Relaxed structures: Pn-3m Cu2O(110) on I-42d CuAlTe2(110)

2 cells of Cu2O(110) on 1 of CuAlTe2(110), with [1-1-1] along [1-11]; the film is strained by +0.4% and −0.3% in the plane and +0.0% along its normal. The learned potential PET-MAD placed the film on the substrate, for up to three pairs of terminations. DFT then relaxed up to 6 Å on each side of the interface, with the rest of the substrate held and the rest of the film rigid, and the same atoms of each slab alone.

The interface (9 Al, 73 Cu, 32 O and 18 Te atoms), relaxed in r2SCAN+rVV10:
132
Lattice="7.3394 0 0 -2.4061 6.9338 0 0 0 56" pbc="T T F"
Te -0.092 2.566 7.361
Te 2.344 6.087 7.703
Cu 6.935 0.307 8.403
Al 1.873 3.648 8.495
Cu -0.842 3.397 9.655
Al 3.651 0.074 9.867
Te 3.84 2.682 9.892
Te -1.187 5.999 9.876
Cu 2.492 3.472 11.937
Te 0.058 2.599 11.955
Te 2.444 6.05 12.026
Al 4.923 6.899 11.998
Cu 3.67 0 14.114
Te 3.663 2.569 14.076
Al -1.203 3.467 14.114
Te -1.166 6.098 14.152
Cu 0 0 16.241
Al 2.467 3.467 16.241
Te 2.504 6.098 16.204
Te -0.007 2.569 16.279
Te -1.21 6.036 18.331
Al 3.67 0 18.369
Te 3.707 2.631 18.407
Cu -1.203 3.467 18.369
Te 0.074 2.618 20.381
Te 2.491 5.981 20.473
Al -2.395 6.929 20.536
Cu 2.517 3.402 20.563
Al 6.114 3.508 22.45
Cu 1.309 6.924 22.492
Te 3.692 2.524 22.679
Te -1.099 6.109 22.738
Te 0.029 2.549 24.495
Te 2.646 5.957 24.456
Al 2.531 3.343 24.966
Cu 5.297 5.824 25.112
Cu 0.35 4.643 25.897
Cu 5.812 0.771 26.048
O 2.763 2.419 26.479
O 4.868 5.298 26.939
Cu 3.194 0.632 26.97
Cu 0.957 2.205 27.305
Cu 5.677 3.67 27.299
O 1.07 5.76 27.325
O 6.419 1.962 27.443
Cu 2.992 5.557 27.376
Cu 3.205 3.003 28.226
Cu -1.884 6.16 28.452
Cu 5.542 1.019 28.729
Cu 0.513 4.66 28.672
O 1.096 0.104 29.972
Cu 0.564 1.856 30.034
O 3.586 3.537 29.961
Cu 5.431 3.561 30.047
Cu 2.98 5.279 30.025
Cu 2.924 0.109 30.081
O 4.754 0.079 30.093
O -0.06 3.578 30.052
Cu 5.434 1.012 31.51
Cu 2.997 2.745 31.511
Cu 0.561 4.479 31.51
Cu -1.876 6.212 31.511
Cu 2.981 0.148 33.01
Cu 0.544 1.876 33.009
O 2.381 1.883 33.01
O 6.046 1.878 33.009
Cu 5.448 3.615 33.01
O 1.173 5.345 33.009
Cu 3.01 5.343 33.009
O 4.848 5.35 33.01
Cu 5.433 1.011 34.509
Cu 2.998 2.746 34.507
Cu 0.561 4.478 34.509
Cu -1.875 6.213 34.507
O 1.143 0.144 36.007
Cu 2.98 0.143 36.007
O 4.818 0.149 36.008
Cu 0.545 1.881 36.007
O -0.055 3.616 36.008
O 3.609 3.611 36.007
Cu 5.447 3.61 36.007
Cu 3.012 5.348 36.007
Cu 5.434 1.012 37.505
Cu 2.997 2.745 37.507
Cu 0.561 4.479 37.505
Cu -1.876 6.212 37.507
Cu 2.981 0.148 39.005
Cu 0.544 1.876 39.005
O 2.381 1.883 39.006
O 6.046 1.878 39.004
Cu 5.448 3.615 39.005
O 1.173 5.345 39.004
Cu 3.01 5.343 39.005
O 4.848 5.35 39.006
Cu 5.433 1.011 40.504
Cu 2.998 2.746 40.503
Cu 0.561 4.478 40.504
Cu -1.875 6.213 40.503
O 1.143 0.144 42.002
Cu 2.98 0.143 42.003
O 4.818 0.149 42.003
Cu 0.545 1.881 42.003
O -0.055 3.616 42.003
O 3.609 3.611 42.002
Cu 5.447 3.61 42.003
Cu 3.012 5.348 42.003
Cu 5.434 1.012 43.501
Cu 2.997 2.745 43.502
Cu 0.561 4.479 43.501
Cu -1.876 6.212 43.502
Cu 2.928 0.108 44.979
Cu 0.516 1.823 44.978
O 6.015 1.842 45.021
O 2.357 1.857 44.956
Cu 5.395 3.575 44.979
O 1.143 5.309 45.021
Cu 2.983 5.29 44.978
O 4.824 5.324 44.956
Cu 3.076 2.859 46.332
Cu -1.797 6.326 46.332
Cu 5.384 0.954 46.525
Cu 0.511 4.421 46.525
Cu 0.359 1.799 47.835
Cu 5.413 3.436 47.84
Cu 2.826 5.266 47.835
Cu 0.54 6.903 47.84
O 1.112 0.119 47.989
O 4.741 0.06 47.969
O -0.132 3.527 47.969
O 3.578 3.586 47.989
Cu 2.545 2.155 48.656
Cu 5.012 5.621 48.656

The strained slab of Pn-3m Cu2O(110) alone (64 Cu and 32 O atoms), relaxed in r2SCAN+rVV10:
96
Lattice="7.3394 0 0 -2.4061 6.9338 0 0 0 35.84" pbc="T T F"
Cu -0.066 3.517 6.881
Cu 4.274 1.61 6.994
O 6.11 2.034 7.205
O 0.996 4.99 7.182
O 2.431 1.553 7.353
Cu 2.788 5.204 7.512
O 4.568 5.463 7.518
Cu 0.35 6.68 7.452
Cu 0.579 1.348 7.633
Cu 5.107 3.73 7.786
Cu 5.722 1.193 8.922
Cu 2.887 2.593 8.869
Cu 0.639 4.508 8.995
Cu -2.004 6.19 8.982
Cu 3.075 0.101 10.348
O 4.917 0.204 10.306
O 3.529 3.574 10.335
Cu 2.958 5.339 10.34
O 1.23 0.108 10.405
Cu 0.575 1.843 10.371
O -0.096 3.569 10.43
Cu 5.387 3.582 10.394
Cu 5.435 1.007 11.868
Cu 2.998 2.739 11.87
Cu 0.563 4.474 11.868
Cu -1.874 6.206 11.87
Cu 2.983 0.142 13.368
Cu 0.545 1.87 13.368
O 2.383 1.877 13.369
O 6.047 1.872 13.367
Cu 5.449 3.609 13.368
O 1.174 5.339 13.367
Cu 3.012 5.337 13.368
O 4.849 5.344 13.369
Cu 5.435 1.006 14.867
Cu 2.999 2.74 14.866
Cu 0.562 4.473 14.867
Cu -1.874 6.207 14.866
O 1.144 0.139 16.365
Cu 2.981 0.137 16.366
O 4.819 0.144 16.366
Cu 0.546 1.875 16.366
O -0.054 3.611 16.366
O 3.611 3.605 16.365
Cu 5.448 3.604 16.366
Cu 3.013 5.342 16.366
Cu 5.435 1.007 17.864
Cu 2.998 2.739 17.865
Cu 0.563 4.474 17.864
Cu -1.874 6.206 17.865
Cu 2.983 0.142 19.364
Cu 0.545 1.87 19.364
O 2.383 1.877 19.364
O 6.047 1.872 19.363
Cu 5.449 3.609 19.364
O 1.174 5.339 19.363
Cu 3.012 5.337 19.364
O 4.849 5.344 19.364
Cu 5.435 1.006 20.863
Cu 2.999 2.74 20.862
Cu 0.562 4.473 20.863
Cu -1.874 6.207 20.862
O 1.144 0.139 22.361
Cu 2.981 0.137 22.361
O 4.819 0.144 22.362
Cu 0.546 1.875 22.362
O -0.054 3.611 22.362
O 3.611 3.605 22.361
Cu 5.448 3.604 22.361
Cu 3.013 5.342 22.362
Cu 5.435 1.007 23.86
Cu 2.998 2.739 23.861
Cu 0.563 4.474 23.86
Cu -1.874 6.206 23.861
Cu 2.93 0.102 25.338
Cu 0.517 1.818 25.336
O 2.358 1.852 25.314
Cu 5.396 3.569 25.338
Cu 2.984 5.285 25.336
O 4.825 5.319 25.314
O 6.017 1.836 25.38
O 1.144 5.303 25.38
Cu 3.078 2.853 26.691
Cu -1.795 6.32 26.691
Cu 5.386 0.948 26.883
Cu 0.513 4.415 26.883
Cu 0.361 1.793 28.194
Cu 5.414 3.43 28.199
Cu 2.827 5.26 28.194
Cu 0.541 6.897 28.199
O 1.113 0.113 28.348
O 4.742 0.055 28.328
O -0.13 3.522 28.328
O 3.58 3.58 28.348
Cu 2.546 2.149 29.015
Cu 5.013 5.616 29.015
